Relaxed structures from a DFT study of Mo on W's site at the 1/2⟨111⟩ edge dislocation in W (Im-3m)

They can include metastable forms and reference structures, such as a clean host or a free molecule. Learned potentials proposed many of the starting structures, and made any amorphous part.

The defect in the dipole's cell (MoW608), relaxed in PBEsol with the first 429 atoms held:
609
Lattice="39.8148 0 0 0.4843 31.2347 -2.5757 0 0 7.7272" pbc="T T T"
W 0.711 15.689 -1.291
W 3.355 15.82 -1.294
W 16.659 15.759 -1.286
W 6.01 15.929 -1.294
W 14.012 15.882 -1.284
W 8.679 15.984 -1.291
W 11.351 15.967 -1.287
W 27.293 19.743 -1.307
W 29.903 19.706 -1.28
W 32.508 19.807 -1.268
W 24.691 19.888 -1.308
W 22.074 20.048 -1.298
W 35.114 19.969 -1.275
W 37.748 20.111 -1.284
W 0.592 20.234 -1.29
W 19.429 20.182 -1.291
W 3.272 20.339 -1.292
W 16.762 20.297 -1.286
W 5.967 20.417 -1.292
W 11.377 20.444 -1.288
W 14.076 20.389 -1.286
W 8.672 20.455 -1.29
W 28.317 24.322 -1.302
W 25.301 24.433 -1.316
W 34.634 24.493 -1.264
W 22.467 24.559 -1.307
W 37.432 24.606 -1.277
W 0.388 24.712 -1.285
W 19.688 24.675 -1.297
W 3.152 24.807 -1.289
W 16.925 24.777 -1.291
W 5.909 24.88 -1.291
W 8.663 24.918 -1.29
W 11.415 24.911 -1.289
W 14.168 24.861 -1.289
W 28.538 28.661 -1.29
W 31.413 28.692 -1.287
W 25.661 28.755 -1.287
W 34.294 28.822 -1.287
W 22.781 28.905 -1.29
W 19.92 29.047 -1.291
W 37.164 28.962 -1.287
W 40.011 29.091 -1.287
W 3.028 29.21 -1.289
W 17.08 29.177 -1.29
W 5.849 29.31 -1.29
W 14.257 29.289 -1.29
W 8.653 29.368 -1.291
W 11.45 29.361 -1.29
W 31.744 24.36 -1.244
W 5.374 9.097 -0.057
W 7.901 9.272 -0.063
W 26.541 22.045 -0.076
W 0.574 0.068 -0.001
W 17.627 0.074 -0.002
W 3.426 0.197 -0.001
W 14.772 0.211 -0.003
W 6.273 0.311 -0.003
W 11.928 0.324 0
W 9.102 0.365 -0.002
W 37.372 4.295 -0.003
W 0.37 4.408 -0.006
W 3.21 4.536 -0.01
W 14.991 4.553 0.006
W 6.105 4.687 -0.01
W 12.079 4.715 -0.001
W 9.093 4.819 0
W 37.193 8.722 -0.002
W 39.901 8.827 -0.008
W 2.76 8.949 -0.023
W 10.375 9.293 0.041
W 37.052 13.234 0.002
W 39.701 13.363 0
W 2.523 13.502 -0.004
W 5.157 13.643 -0.005
W 7.801 13.742 -0.004
W 13.098 13.666 0.002
W 10.452 13.753 0
W 34.318 17.644 0.003
W 36.952 17.787 0.001
W 18.472 17.949 0.001
W 39.592 17.923 -0.003
W 2.43 18.047 -0.005
W 5.097 18.148 -0.005
W 15.82 18.071 0.002
W 7.779 18.21 -0.003
W 10.468 18.217 0
W 13.151 18.166 0.002
W 29.042 21.943 -0.008
W 23.981 22.227 -0.038
W 34.084 22.199 0.041
W 36.724 22.337 0.015
W 21.334 22.366 -0.014
W 18.644 22.481 -0.005
W 39.41 22.452 0.003
W 2.308 22.552 -0.002
W 5.031 22.632 -0.004
W 15.933 22.578 -0.001
W 7.758 22.681 -0.003
W 10.486 22.687 -0.001
W 13.212 22.651 0
W 27.516 26.477 0.012
W 30.499 26.459 -0.01
W 24.566 26.638 -0.007
W 33.462 26.607 0.008
W 21.699 26.785 -0.009
W 36.336 26.751 0.008
W 18.875 26.91 -0.005
W 39.164 26.873 0.003
W 2.158 26.983 0
W 16.072 27.02 -0.002
W 4.952 27.076 -0.002
W 7.733 27.134 -0.003
W 10.508 27.145 -0.002
W 13.285 27.104 -0.001
W 33.269 30.965 0
W 36.119 31.087 -0.002
W 38.972 31.217 -0.001
W 12.895 9.13 0.063
W 31.534 22.019 0.076
W 7.845 6.914 1.249
W 36.509 2.071 1.286
W 39.346 2.193 1.285
W 2.385 2.325 1.284
W 13.895 2.44 1.286
W 5.261 2.468 1.286
W 8.141 2.579 1.282
W 11.014 2.568 1.288
W 36.365 6.465 1.286
W 39.13 6.564 1.281
W 2.091 6.674 1.271
W 4.908 6.789 1.259
W 14.248 6.765 1.31
W 11.331 6.902 1.325
W 36.219 10.936 1.29
W 38.894 11.047 1.287
W 1.731 11.175 1.279
W 4.355 11.326 1.27
W 14.775 11.3 1.302
W 6.958 11.479 1.267
W 9.565 11.543 1.288
W 12.173 11.461 1.306
W 36.124 15.464 1.291
W 38.766 15.598 1.287
W 1.592 15.734 1.284
W 14.896 15.844 1.292
W 4.239 15.86 1.281
W 12.24 15.945 1.29
W 6.899 15.955 1.283
W 9.57 15.986 1.287
W 28.16 19.714 1.275
W 30.771 19.728 1.302
W 25.556 19.831 1.266
W 33.374 19.86 1.307
W 22.949 19.998 1.275
W 35.988 20.02 1.298
W 20.313 20.139 1.283
W 38.631 20.154 1.289
W 1.483 20.271 1.284
W 17.653 20.261 1.288
W 4.169 20.369 1.283
W 6.868 20.435 1.285
W 12.278 20.431 1.289
W 14.973 20.361 1.29
W 9.574 20.457 1.287
W 29.625 24.324 1.299
W 26.275 24.381 1.25
W 32.724 24.407 1.321
W 23.402 24.52 1.266
W 35.573 24.531 1.308
W 20.612 24.637 1.277
W 38.357 24.643 1.295
W 1.309 24.746 1.289
W 17.845 24.745 1.283
W 4.072 24.835 1.286
W 15.086 24.836 1.286
W 6.828 24.898 1.285
W 9.58 24.921 1.286
W 12.332 24.899 1.287
W 26.622 28.713 1.289
W 29.496 28.659 1.29
W 32.372 28.73 1.287
W 23.739 28.855 1.287
W 35.253 28.87 1.289
W 20.871 29.001 1.285
W 38.115 29.006 1.289
W 1.141 29.131 1.288
W 18.025 29.135 1.285
W 3.97 29.246 1.286
W 6.786 29.336 1.285
W 12.383 29.343 1.285
W 15.196 29.255 1.286
W 9.586 29.374 1.285
W 3.644 8.994 2.544
W 6.228 9.16 2.504
W 8.746 9.3 2.54
W 27.375 21.99 2.507
W 24.843 22.174 2.525
W 18.579 0.028 2.575
W 1.525 0.112 2.575
W 4.377 0.238 2.574
W 15.724 0.166 2.573
W 7.218 0.338 2.571
W 12.874 0.291 2.574
W 10.042 0.362 2.574
W 35.505 4.226 2.575
W 38.308 4.331 2.572
W 1.313 4.449 2.568
W 4.167 4.583 2.566
W 7.089 4.737 2.574
W 13.058 4.661 2.581
W 10.076 4.81 2.566
W 38.098 8.755 2.572
W 0.982 8.865 2.564
W 13.754 9.07 2.625
W 11.222 9.255 2.642
W 37.936 13.276 2.577
W 0.766 13.408 2.574
W 3.401 13.55 2.571
W 13.976 13.623 2.578
W 6.037 13.683 2.571
W 11.336 13.732 2.577
W 8.685 13.758 2.573
W 32.56 17.559 2.578
W 35.196 17.692 2.578
W 37.831 17.834 2.575
W 19.353 17.905 2.576
W 0.66 17.966 2.572
W 16.705 18.033 2.577
W 3.317 18.084 2.57
W 14.043 18.138 2.578
W 5.99 18.174 2.571
W 8.675 18.219 2.573
W 11.364 18.205 2.576
W 29.852 21.943 2.608
W 32.369 22.081 2.645
W 34.953 22.248 2.605
W 22.222 22.323 2.556
W 19.544 22.444 2.569
W 37.614 22.377 2.585
W 0.498 22.487 2.577
W 16.838 22.548 2.574
W 3.215 22.581 2.572
W 14.12 22.63 2.576
W 5.939 22.653 2.572
W 8.667 22.688 2.573
W 11.395 22.68 2.575
W 28.518 26.434 2.583
W 31.505 26.505 2.575
W 25.536 26.583 2.568
W 22.649 26.739 2.566
W 34.427 26.659 2.583
W 37.282 26.793 2.581
W 19.814 26.871 2.57
W 40.102 26.911 2.577
W 3.09 27.016 2.574
W 17.005 26.986 2.572
W 5.88 27.1 2.573
W 8.658 27.144 2.573
W 11.433 27.137 2.574
W 14.212 27.08 2.574
W 34.218 31.004 2.575
W 37.07 31.13 2.574
W 3.022 6.712 3.841
W 5.87 6.835 3.829
W 5.223 11.382 3.842
W 7.826 11.514 3.846
W 26.424 19.783 3.842
W 23.821 19.945 3.847
W 27.263 24.342 3.824
W 24.346 24.479 3.839
W 21.538 24.598 3.849
W 34.625 1.996 3.863
W 37.454 2.111 3.861
W 0.48 2.236 3.86
W 3.342 2.372 3.86
W 14.856 2.39 3.862
W 6.223 2.512 3.862
W 11.973 2.532 3.86
W 9.099 2.584 3.859
W 37.286 6.497 3.86
W 0.238 6.599 3.854
W 8.96 6.919 3.85
W 12.319 6.864 3.899
W 37.113 10.971 3.865
W 39.78 11.088 3.86
W 2.609 11.222 3.852
W 13.041 11.413 3.883
W 10.437 11.53 3.874
W 34.358 15.382 3.868
W 37.005 15.508 3.865
W 39.646 15.643 3.862
W 2.473 15.778 3.858
W 15.778 15.802 3.867
W 5.124 15.897 3.857
W 13.127 15.916 3.867
W 7.788 15.974 3.86
W 10.46 15.981 3.864
W 29.031 19.7 3.86
W 31.639 19.763 3.882
W 34.242 19.916 3.879
W 21.195 20.095 3.856
W 36.866 20.067 3.87
W 18.542 20.222 3.863
W 39.518 20.195 3.863
W 2.377 20.306 3.859
W 15.868 20.331 3.865
W 5.068 20.395 3.859
W 7.77 20.447 3.861
W 13.178 20.412 3.865
W 10.476 20.453 3.863
W 30.748 24.329 3.899
W 33.686 24.453 3.89
W 36.505 24.568 3.879
W 18.767 24.71 3.857
W 39.28 24.678 3.868
W 2.231 24.778 3.863
W 16.005 24.808 3.861
W 4.99 24.859 3.861
W 7.746 24.911 3.861
W 10.498 24.919 3.862
W 13.25 24.882 3.862
W 27.58 28.676 3.862
W 30.454 28.664 3.868
W 24.7 28.804 3.863
W 33.333 28.774 3.864
W 36.209 28.917 3.865
W 21.824 28.954 3.861
W 39.063 29.049 3.864
W 18.971 29.092 3.86
W 2.086 29.171 3.863
W 16.137 29.217 3.861
W 4.91 29.28 3.861
W 13.319 29.319 3.861
W 7.72 29.356 3.861
W 10.518 29.371 3.861
W 16.676 0.12 5.149
W 5.325 0.277 5.149
W 13.822 0.253 5.149
W 8.161 0.356 5.148
W 36.438 4.259 5.149
W 39.246 4.369 5.146
W 2.259 4.491 5.142
W 5.133 4.634 5.141
W 11.078 4.768 5.137
W 39.001 8.79 5.146
W 1.873 8.905 5.135
W 4.513 9.043 5.108
W 7.064 9.223 5.073
W 1.645 13.455 5.149
W 4.278 13.598 5.146
W 6.918 13.717 5.147
W 38.711 17.879 5.149
W 1.544 18.008 5.147
W 4.206 18.118 5.146
W 6.884 18.195 5.147
W 28.222 21.951 5.107
W 25.703 22.115 5.086
W 23.107 22.277 5.124
W 20.442 22.406 5.141
W 17.742 22.515 5.148
W 4.122 22.608 5.147
W 6.848 22.669 5.148
W 29.501 26.424 5.149
W 23.604 26.691 5.143
W 20.755 26.829 5.144
W 17.939 26.949 5.147
W 6.806 27.119 5.148
W 9.583 27.148 5.149
W 15.141 27.052 5.149
W 39.438 0.025 5.15
W 2.475 0.155 5.151
W 10.984 0.347 5.151
W 14.028 4.606 5.156
W 8.095 4.783 5.159
W 12.057 9.2 5.225
W 9.556 9.3 5.156
W 36.167 13.195 5.154
W 38.819 13.319 5.152
W 14.854 13.577 5.154
W 12.218 13.703 5.154
W 9.568 13.762 5.15
W 33.439 17.599 5.154
W 36.074 17.739 5.153
W 17.589 17.992 5.153
W 14.932 18.106 5.154
W 9.572 18.221 5.15
W 12.259 18.189 5.153
W 30.696 21.97 5.212
W 33.223 22.145 5.207
W 35.836 22.293 5.172
W 38.511 22.415 5.157
W 1.403 22.52 5.151
W 15.027 22.606 5.151
W 9.577 22.69 5.15
W 12.304 22.668 5.151
W 26.515 26.529 5.15
W 32.489 26.555 5.159
W 35.384 26.706 5.16
W 38.225 26.834 5.155
W 1.223 26.947 5.152
W 4.022 27.047 5.15
W 12.358 27.123 5.15
W 32.322 30.931 5.152
W 35.168 31.045 5.15
W 38.021 31.173 5.15
W 35.567 2.032 6.438
W 38.399 2.151 6.436
W 1.431 2.28 6.436
W 15.814 2.339 6.439
W 4.301 2.42 6.437
W 12.933 2.49 6.436
W 7.182 2.55 6.436
W 10.057 2.582 6.439
W 38.208 6.53 6.435
W 1.163 6.636 6.426
W 3.961 6.749 6.413
W 6.849 6.882 6.393
W 38.005 11.008 6.439
W 0.849 11.131 6.433
W 3.483 11.273 6.424
W 6.089 11.435 6.417
W 8.694 11.537 6.429
W 35.241 15.422 6.443
W 37.886 15.553 6.44
W 13.293 6.811 6.466
W 10.273 6.922 6.451
W 13.906 11.357 6.457
W 11.304 11.501 6.455
W 19.298 15.622 -1.289
W 26.237 4.121 -0.001
W 29.012 4.095 0
W 31.789 4.124 0.001
W 23.455 4.193 -0.001
W 34.573 4.195 -0.001
W 20.657 4.295 0.002
W 17.84 4.415 0.005
W 23.57 8.638 -0.001
W 26.291 8.575 -0.004
W 29.018 8.553 -0.002
W 31.747 8.574 0.001
W 34.473 8.634 0.002
W 20.855 8.728 0.002
W 18.155 8.838 0.008
W 15.49 8.968 0.026
W 29.024 13.022 0
W 31.712 13.047 0.002
W 23.665 13.136 -0.005
W 26.337 13.054 -0.003
W 34.39 13.124 0.003
W 21.007 13.252 -0.003
W 18.364 13.384 -0.001
W 15.731 13.528 0.002
W 26.379 17.54 -0.004
W 29.028 17.481 -0.001
W 31.679 17.525 0.003
W 23.743 17.667 -0.005
W 21.111 17.813 -0.002
W 27.611 30.897 -0.001
W 30.434 30.887 0.001
W 24.773 30.992 0
W 21.92 31.124 0
W 25.276 1.925 1.288
W 28.077 1.873 1.288
W 30.875 1.887 1.288
W 22.458 2.027 1.288
W 33.684 1.962 1.288
W 19.623 2.152 1.289
W 16.771 2.29 1.288
W 28.098 6.325 1.288
W 30.85 6.332 1.288
W 22.591 6.436 1.289
W 25.346 6.363 1.287
W 33.605 6.383 1.288
W 19.829 6.534 1.292
W 17.058 6.646 1.301
W 25.418 10.829 1.285
W 28.119 10.79 1.287
W 30.825 10.796 1.289
W 33.528 10.847 1.29
W 22.728 10.912 1.285
W 20.054 11.021 1.287
W 17.402 11.149 1.293
W 25.469 15.327 1.283
W 28.135 15.262 1.286
W 30.808 15.269 1.29
W 33.473 15.345 1.292
W 22.818 15.442 1.283
W 20.178 15.576 1.286
W 17.539 15.713 1.289
W 27.162 4.108 2.576
W 29.937 4.099 2.576
W 32.715 4.143 2.576
W 24.384 4.164 2.575
W 21.591 4.258 2.577
W 18.782 4.373 2.58
W 15.946 4.505 2.583
W 24.477 8.613 2.577
W 27.2 8.563 2.573
W 29.927 8.555 2.576
W 32.656 8.59 2.577
W 21.76 8.696 2.577
W 35.381 8.661 2.577
W 19.052 8.8 2.581
W 16.375 8.922 2.593
W 27.231 13.036 2.574
W 29.92 13.024 2.577
W 24.553 13.104 2.572
W 32.606 13.068 2.578
W 21.891 13.211 2.572
W 35.279 13.158 2.579
W 19.244 13.339 2.574
W 16.608 13.479 2.577
W 27.261 17.511 2.572
W 29.912 17.484 2.576
W 24.62 17.62 2.571
W 21.989 17.765 2.573
W 28.553 30.881 2.576
W 31.377 30.904 2.578
W 25.721 30.953 2.575
W 22.871 31.078 2.576
W 20.016 31.216 2.575
W 26.212 1.901 3.864
W 29.01 1.869 3.864
W 31.809 1.907 3.864
W 23.399 1.99 3.864
W 20.57 2.109 3.864
W 17.724 2.243 3.864
W 26.262 6.347 3.864
W 29.014 6.323 3.864
W 31.767 6.345 3.864
W 23.51 6.408 3.864
W 34.524 6.407 3.863
W 20.751 6.499 3.867
W 17.984 6.607 3.873
W 15.193 6.724 3.884
W 26.316 10.81 3.862
W 29.02 10.786 3.864
W 31.727 10.808 3.865
W 23.624 10.881 3.86
W 34.426 10.873 3.866
W 20.944 10.983 3.862
W 18.284 11.105 3.867
W 15.649 11.246 3.875
W 26.356 15.298 3.859
W 29.026 15.256 3.863
W 31.697 15.288 3.867
W 23.7 15.4 3.858
W 21.058 15.53 3.86
W 18.419 15.668 3.864
W 25.445 13.076 5.148
W 22.777 13.172 5.147
W 20.125 13.295 5.149
W 28.144 17.49 5.149
W 25.499 17.578 5.147
W 22.866 17.716 5.147
W 25.311 4.141 5.151
W 28.087 4.098 5.151
W 30.862 4.109 5.152
W 22.524 4.224 5.152
W 33.643 4.167 5.151
W 19.72 4.334 5.154
W 16.896 4.459 5.158
Mo 25.384 8.592 5.15
W 28.106 8.556 5.15
W 30.836 8.562 5.152
W 33.564 8.611 5.153
W 22.667 8.665 5.151
W 36.287 8.691 5.151
W 19.954 8.763 5.155
W 17.264 8.878 5.164
W 14.616 9.017 5.188
W 28.127 13.026 5.15
W 30.817 13.033 5.153
W 33.499 13.094 5.154
W 17.486 13.431 5.151
W 30.796 17.5 5.153
W 20.233 17.86 5.151
W 26.667 30.92 5.15
W 29.493 30.877 5.152
W 23.823 31.034 5.152
W 20.968 31.17 5.151
W 27.145 1.883 6.44
W 29.942 1.875 6.44
W 32.746 1.932 6.44
W 24.339 1.956 6.439
W 21.515 2.068 6.44
W 18.675 2.197 6.44
W 27.18 6.332 6.439
W 29.932 6.325 6.439
W 24.43 6.385 6.438
W 32.686 6.363 6.44
W 35.443 6.435 6.438
W 21.672 6.467 6.441
W 18.908 6.569 6.446
W 27.218 10.798 6.438
W 29.923 10.788 6.439
W 32.628 10.825 6.441
W 21.836 10.946 6.436
W 24.521 10.852 6.435
W 35.323 10.903 6.442
W 19.168 11.062 6.44
W 16.523 11.196 6.448
W 27.245 15.276 6.436
W 29.917 15.258 6.441
W 32.586 15.313 6.443
W 24.584 15.361 6.434
W 21.937 15.485 6.435
W 16.128 6.685 6.456

The defect in the perfect supercell (MoW215), relaxed in PBEsol with the first 40 atoms held:
216
Lattice="21.8559 0 0 10.9279 20.0759 3.8636 0 0 7.7272" pbc="T T T"
W 13.66 0 0
W 14.571 0 2.576
W 14.571 8.923 2.576
W 9.107 13.384 2.576
W 11.839 13.384 2.576
W 14.571 13.384 2.576
W 17.303 13.384 2.576
W 13.66 2.231 3.864
W 13.66 6.692 3.864
W 13.66 11.153 3.864
W 21.856 15.615 3.864
W 24.588 15.615 3.864
W 27.32 15.615 3.864
W 12.749 0 5.152
W 12.749 8.923 5.152
W 10.017 13.384 5.152
W 12.749 13.384 5.152
W 15.481 13.384 5.152
W 18.213 13.384 5.152
W 23.677 17.845 5.152
W 26.409 17.845 5.152
W 11.839 11.153 6.439
W 14.571 11.153 6.439
W 20.035 15.615 6.439
W 22.767 15.615 6.439
W 25.499 15.615 6.439
W 28.231 15.615 6.439
W 13.66 8.923 7.727
W 10.928 13.384 7.727
W 13.66 13.384 7.727
W 16.392 13.384 7.727
W 24.588 17.845 7.727
W 12.749 11.153 9.015
W 15.481 11.153 9.015
W 20.945 15.615 9.015
W 23.677 15.615 9.015
W 26.409 15.615 9.015
W 29.141 15.615 9.015
W 22.767 17.845 10.303
W 25.499 17.845 10.303
W 0.001 0.001 0.001
W 2.732 0.002 0.001
W 5.464 0.001 0.001
W 8.196 0 0.001
W 10.928 0 0.001
W 16.392 0 0
W 19.125 0 0.001
W 1.823 2.234 1.288
W 4.554 2.231 1.29
W 7.285 2.231 1.289
W 10.018 2.231 1.289
W 12.749 2.231 1.288
W 15.482 2.231 1.288
W 18.214 2.231 1.289
W 20.947 2.232 1.289
W 4.554 6.692 1.29
W 7.285 6.692 1.289
W 10.017 6.692 1.288
W 12.75 6.692 1.288
W 15.482 6.692 1.288
W 18.214 6.692 1.289
W 20.947 6.691 1.289
W 23.679 6.69 1.288
W 0.912 0.002 2.576
W 3.643 0.002 2.577
W 6.375 0 2.577
W 9.107 0 2.576
W 11.839 0 2.576
W 17.303 0 2.576
W 20.035 0.001 2.576
W 3.642 4.462 2.575
W 6.374 4.462 2.576
W 9.107 4.462 2.577
W 11.839 4.461 2.576
W 14.571 4.462 2.576
W 17.303 4.461 2.576
W 20.036 4.462 2.577
W 22.768 4.462 2.579
W 6.375 8.923 2.577
W 9.107 8.923 2.576
W 11.839 8.923 2.576
W 17.303 8.923 2.576
W 20.035 8.922 2.576
W 22.767 8.921 2.576
W 25.499 8.922 2.577
W 20.035 13.384 2.576
W 22.767 13.384 2.576
W 25.498 13.384 2.576
W 28.231 13.384 2.576
W 2.733 2.233 3.865
W 5.464 2.232 3.865
W 8.196 2.231 3.865
W 10.928 2.231 3.864
W 16.392 2.231 3.864
W 19.125 2.231 3.865
W 21.857 2.231 3.865
W 5.464 6.692 3.865
W 8.196 6.692 3.865
W 10.928 6.692 3.864
W 16.393 6.692 3.864
W 19.125 6.692 3.864
W 21.857 6.692 3.865
W 24.588 6.691 3.865
W 8.196 11.153 3.864
W 10.928 11.153 3.864
W 16.392 11.153 3.864
W 19.124 11.153 3.864
W 21.856 11.153 3.864
W 24.588 11.153 3.864
W 27.32 11.153 3.864
W 10.928 15.615 3.864
W 13.66 15.615 3.864
W 16.392 15.615 3.864
W 19.124 15.615 3.864
W 30.052 15.615 3.864
W 1.822 0.001 5.153
W 4.553 0.002 5.153
W 7.285 0.001 5.153
W 10.017 0 5.152
W 15.481 0 5.152
W 18.214 0 5.152
W 20.946 0 5.152
W 4.553 4.462 5.152
W 7.285 4.462 5.152
W 10.018 4.462 5.152
W 12.749 4.461 5.152
W 15.482 4.461 5.152
W 18.214 4.462 5.152
W 20.947 4.462 5.154
W 23.679 4.462 5.156
W 7.285 8.922 5.153
W 10.017 8.922 5.152
W 15.482 8.922 5.152
W 18.214 8.923 5.152
W 20.946 8.923 5.152
W 23.678 8.922 5.153
W 26.409 8.921 5.153
W 7.285 13.384 5.152
W 20.945 13.384 5.152
W 23.677 13.384 5.152
W 26.409 13.384 5.152
W 10.018 17.846 5.152
W 12.75 17.846 5.152
W 15.481 17.846 5.152
W 18.213 17.846 5.152
W 20.945 17.846 5.152
W 29.142 17.846 5.152
W 3.642 2.234 6.442
W 6.374 2.232 6.441
W 9.106 2.231 6.44
W 11.839 2.231 6.44
W 14.571 2.231 6.44
W 17.303 2.231 6.44
W 20.036 2.231 6.441
W 22.767 2.232 6.441
W 3.642 6.69 6.442
W 6.374 6.691 6.441
W 9.106 6.692 6.44
W 11.839 6.692 6.44
W 14.571 6.692 6.44
W 17.303 6.692 6.44
W 20.036 6.692 6.441
W 22.767 6.692 6.441
W 6.375 11.153 6.44
W 9.107 11.153 6.44
W 17.303 11.153 6.44
W 20.035 11.153 6.44
W 22.767 11.153 6.44
W 25.498 11.153 6.44
W 9.107 15.615 6.44
W 11.839 15.615 6.44
W 14.571 15.615 6.44
W 17.303 15.615 6.44
Mo 2.733 4.461 7.729
W 5.461 4.462 7.728
W 8.195 4.461 7.728
W 10.928 4.462 7.728
W 13.66 4.461 7.728
W 16.393 4.461 7.728
W 19.126 4.462 7.729
W 21.86 4.462 7.729
W 5.464 8.922 7.728
W 8.196 8.923 7.728
W 10.928 8.923 7.728
W 16.392 8.922 7.728
W 19.124 8.922 7.728
W 21.857 8.922 7.728
W 24.588 8.921 7.728
W 8.196 13.384 7.728
W 19.124 13.384 7.727
W 21.856 13.384 7.727
W 24.588 13.384 7.727
W 27.32 13.384 7.728
W 10.928 17.846 7.728
W 13.66 17.846 7.728
W 16.392 17.846 7.728
W 19.124 17.846 7.728
W 21.856 17.846 7.727
W 27.32 17.846 7.727
W 30.052 17.846 7.728
W 7.285 11.153 9.016
W 10.017 11.153 9.015
W 18.213 11.153 9.015
W 20.946 11.153 9.016
W 23.677 11.153 9.016
W 26.409 11.153 9.016
W 10.018 15.615 9.015
W 12.75 15.615 9.015
W 15.481 15.615 9.016
W 18.213 15.615 9.015
W 11.839 17.846 10.304
W 14.571 17.846 10.304
W 17.302 17.846 10.303
W 20.035 17.846 10.303
W 28.231 17.846 10.303
W 30.963 17.846 10.303
